HfTaRh6 (P4/mmm)

HfTaRh6 was derived from HfNbRh6 (P4/mmm; itself a constructed crystal) by replacing Nb by Ta.

The geometry is from r2SCAN (our DFT code, 500 eV cutoff) under symmetry constraints. Values from the hybrid HSE06 (our DFT code) and PBEsol (our DFT code) follow a separate relaxation.

Computing times, on virtual CPUs of a shared AMD EPYC server
Method | k-points | One run
r2SCAN (our DFT code) | 6×6×9 | 52 s on 1 CPU
PBEsol (our DFT code) | 6×6×9 | 35 s on 1 CPU
r2SCAN+SOC (our DFT code) | 6×6×9 | 82 s on 2 CPUs
HSE06 (our DFT code) | 5×5×7 | 49 s on 4 CPUs
HISS+SOC (our DFT code) | 5×5×7 | 1.8 min on 12 CPUs
One run is the wall time to compute the 8-atom cell from scratch, at fixed geometry with those k-points, plus any analysis of its bands, orbitals and charges, which differs between methods.

The resistivity is only the part that phonons cause in a perfect, ordered crystal, by the Boltzmann equation with harmonic phonons and no thermal expansion. In tests, half of 74 compounds measured 1.1 to 2 times r2SCAN's value, or 1.2 to 2.1 times PBEsol's, in part from their defects. A quarter measured more, carbides often several times as much, and a few about a third less than was computed. Spin-orbit coupling is left out, and can matter with Hf or Ta: in tests with Ta, W, Re, Ir and Pt, leaving it out put the resistivity 4 to 36% low. The mean over directions is the inverse of the mean conductivity, and is near a polycrystal's value. HSE06 tends to make a metal's bands too wide and its moments too large, so a GGA is often nearer to measurement.

The crystal is tetragonal (P4/mmm). Its primitive cell in POSCAR format:
HfTaRh6
1.0
5.4985 0 0
0 5.4985 0
0 0 3.8906
Ta Rh Hf
1 6 1
Direct
0.5 0.5 0
0 0.5 0
0.5 0 0
0.2542 0.2542 0.5
0.7458 0.7458 0.5
0.7458 0.2542 0.5
0.2542 0.7458 0.5
0 0 0

At 0 K, r2SCAN finds no imaginary vibration in a supercell of 96 atoms.

Property | Method and value
Formation energy (eV/atom) | r2SCAN gives −0.723, HSE06 gives −0.872, PBEsol gives −0.688
Volume per atom (Å³) | r2SCAN gives 14.70, HSE06 gives 14.55, PBEsol gives 14.48
Resistivity from phonons at 300 K (mean over directions), in μΩ cm | r2SCAN gives 8.9, PBEsol gives 8.6
Bulk modulus (GPa) | PBEsol gives 269

It has no band gap in r2SCAN, and the states at the Fermi level are mainly Rh d. It has none in HSE06 or HISS+SOC either. BLYP in the program VASP disagrees on the volume per atom, giving 15.74 Å³.